Relaxed structures: Fm-3m CaS(100) on I4/mmm K2HgO2(001)

5 cells of CaS(100) on 5 of K2HgO2(001), with [03-1] along [2-10]; the film is strained by −4.1% and −4.1% in the plane and +1.4% along its normal. The learned potential PET-MAD placed the film on the substrate, for up to three pairs of terminations. DFT then relaxed up to 6 Å on each side of the interface, with the rest of the substrate held and the rest of the film rigid, and the same atoms of each slab alone.

The interface (35 Ca, 15 Hg, 30 K, 30 O and 35 S atoms), relaxed in r2SCAN+rVV10:
145
Lattice="3.856 7.7119 0 -7.7119 3.856 0 0 0 53.76" pbc="T T F"
K -1.921 1.931 7.291
K -5.777 5.787 7.291
K -1.921 5.787 7.291
K 1.935 5.787 7.291
K -1.921 9.643 7.291
O -7.704 3.859 7.712
O -3.848 3.859 7.712
O 0.008 3.859 7.712
O -3.848 7.715 7.712
O 0.008 7.715 7.712
Hg -7.708 3.859 9.686
Hg -3.852 3.859 9.686
Hg 0.004 3.859 9.686
Hg -3.852 7.715 9.686
Hg 0.004 7.715 9.686
O -3.861 3.855 11.657
O -0.005 3.855 11.657
O -3.861 7.711 11.657
O -0.005 7.711 11.657
O 3.851 7.711 11.657
K -1.928 1.928 12.042
K -5.784 5.784 12.042
K -1.928 5.784 12.042
K 1.928 5.784 12.042
K -1.928 9.64 12.042
K 0 0 14.282
K -3.856 3.856 14.282
K 0 3.856 14.282
K -3.856 7.712 14.282
K 0 7.712 14.282
O -1.928 1.928 14.673
O -5.784 5.784 14.673
O -1.928 5.784 14.673
O 1.928 5.784 14.673
O -1.928 9.64 14.673
Hg -1.928 1.928 16.659
Hg -5.784 5.784 16.659
Hg -1.928 5.784 16.659
Hg 1.928 5.784 16.659
Hg -1.928 9.64 16.659
O -1.928 1.928 18.645
O -5.784 5.784 18.645
O -1.928 5.784 18.645
O 1.928 5.784 18.645
O -1.928 9.64 18.645
K 0 0 19.036
K -3.856 3.856 19.036
K 0 3.856 19.036
K -3.856 7.712 19.036
K 0 7.712 19.036
K -1.928 1.928 21.276
K -5.784 5.784 21.276
K -1.928 5.784 21.276
K 1.928 5.784 21.276
K -1.928 9.64 21.276
O -3.856 3.848 21.587
O 0.009 3.856 21.588
O -3.864 7.712 21.587
O 0 7.721 21.588
O 0 0 22.154
Hg -0.021 3.835 23.557
Hg -3.878 3.872 23.557
Hg -3.841 7.73 23.556
Hg 0.016 7.693 23.557
Hg 3.853 7.71 24.117
O -0.044 3.795 25.514
O -3.919 3.89 25.513
O 0.051 7.67 25.513
O -3.824 7.766 25.513
K -2.047 1.966 26.028
K 1.881 5.667 26.027
K -1.933 5.78 25.958
K -5.747 5.895 26.027
K -1.82 9.594 26.027
O 3.851 7.708 26.137
Ca 3.853 7.707 28.394
S 0.383 2.688 29.073
S -5.021 3.464 29.073
S 1.159 8.092 29.073
S -4.245 8.869 29.073
S -1.931 5.778 29.192
Ca -2.324 3.08 29.339
Ca 0.767 5.385 29.339
Ca -4.629 6.171 29.339
Ca -1.538 8.476 29.339
Ca 0.371 2.65 32.033
Ca -5.06 3.476 32.033
Ca 1.196 8.081 32.034
Ca -4.234 8.906 32.033
S -2.335 3.082 32.083
S 0.765 5.375 32.083
Ca -1.932 5.778 32.099
S -4.629 6.181 32.083
S 3.852 7.706 32.102
S -1.528 8.475 32.083
S 0.382 2.694 34.943
Ca -2.317 3.079 34.943
S -5.016 3.465 34.943
Ca 0.767 5.393 34.943
S -1.932 5.778 34.943
Ca -4.631 6.164 34.943
Ca 3.852 7.706 34.943
S 1.153 8.092 34.943
Ca -1.546 8.478 34.943
S -4.245 8.863 34.943
Ca 0.382 2.694 37.825
S -2.317 3.079 37.825
Ca -5.016 3.465 37.825
S 0.767 5.393 37.825
Ca -1.932 5.778 37.825
S -4.631 6.164 37.825
S 3.852 7.706 37.825
Ca 1.153 8.092 37.825
S -1.546 8.478 37.825
Ca -4.245 8.863 37.825
S 0.382 2.694 40.707
Ca -2.317 3.079 40.707
S -5.016 3.465 40.707
Ca 0.767 5.393 40.707
S -1.932 5.778 40.707
Ca -4.631 6.164 40.707
Ca 3.852 7.706 40.707
S 1.153 8.092 40.707
Ca -1.546 8.478 40.707
S -4.245 8.863 40.707
Ca 0.387 2.694 43.597
S -2.313 3.08 43.565
Ca -5.011 3.465 43.597
S 0.772 5.394 43.565
Ca -1.927 5.779 43.597
S -4.626 6.165 43.565
Ca 1.158 8.092 43.597
S -1.542 8.479 43.565
Ca -4.24 8.864 43.597
S -3.855 11.563 43.565
Ca -2.312 3.078 46.4
Ca 0.773 5.392 46.4
Ca -4.625 6.163 46.4
Ca -1.541 8.476 46.4
Ca -3.854 11.561 46.4
S 0.388 2.693 46.49
S -5.011 3.465 46.49
S -1.926 5.778 46.49
S 1.159 8.092 46.49
S -4.239 8.863 46.49

The strained slab of Fm-3m CaS(100) alone (35 Ca and 35 S atoms), relaxed in r2SCAN+rVV10:
70
Lattice="3.856 7.7119 0 -7.7119 3.856 0 0 0 30.72" pbc="T T F"
S 0.383 2.694 6.692
S -5.016 3.465 6.692
S -1.931 5.778 6.692
S 1.154 8.092 6.692
S -4.244 8.863 6.692
Ca -2.316 3.079 6.79
Ca 0.768 5.393 6.79
Ca -4.63 6.164 6.79
Ca 3.853 7.706 6.79
Ca -1.545 8.477 6.79
Ca 0.381 2.694 9.587
S -2.318 3.08 9.609
Ca -5.017 3.465 9.587
S 0.767 5.393 9.609
Ca -1.932 5.779 9.587
S -4.631 6.165 9.609
S 3.852 7.707 9.609
Ca 1.152 8.092 9.587
S -1.547 8.478 9.609
Ca -4.246 8.864 9.587
S 0.38 2.695 12.475
Ca -2.319 3.081 12.475
S -5.018 3.466 12.475
Ca 0.765 5.394 12.475
S -1.934 5.78 12.475
Ca -4.633 6.166 12.475
Ca 3.85 7.708 12.475
S 1.151 8.094 12.475
Ca -1.548 8.479 12.475
S -4.247 8.865 12.475
Ca 0.38 2.695 15.357
S -2.319 3.081 15.357
Ca -5.018 3.466 15.357
S 0.765 5.394 15.357
Ca -1.934 5.78 15.357
S -4.633 6.166 15.357
S 3.85 7.708 15.357
Ca 1.151 8.094 15.357
S -1.548 8.479 15.357
Ca -4.247 8.865 15.357
S 0.38 2.695 18.239
Ca -2.319 3.081 18.239
S -5.018 3.466 18.239
Ca 0.765 5.394 18.239
S -1.934 5.78 18.239
Ca -4.633 6.166 18.239
Ca 3.85 7.708 18.239
S 1.151 8.094 18.239
Ca -1.548 8.479 18.239
S -4.247 8.865 18.239
Ca 0.385 2.696 21.129
S -2.315 3.082 21.097
Ca -5.013 3.467 21.129
S 0.77 5.395 21.097
Ca -1.929 5.78 21.129
S -4.629 6.167 21.097
S 3.855 7.709 21.097
Ca 1.156 8.094 21.129
S -1.544 8.48 21.097
Ca -4.242 8.865 21.129
Ca -2.314 3.08 23.932
Ca 0.771 5.393 23.932
Ca -4.628 6.164 23.932
Ca -1.543 8.478 23.932
Ca -3.856 11.563 23.932
S 0.386 2.695 24.022
S -5.013 3.466 24.022
S -1.928 5.78 24.022
S 1.157 8.093 24.022
S -4.242 8.864 24.022
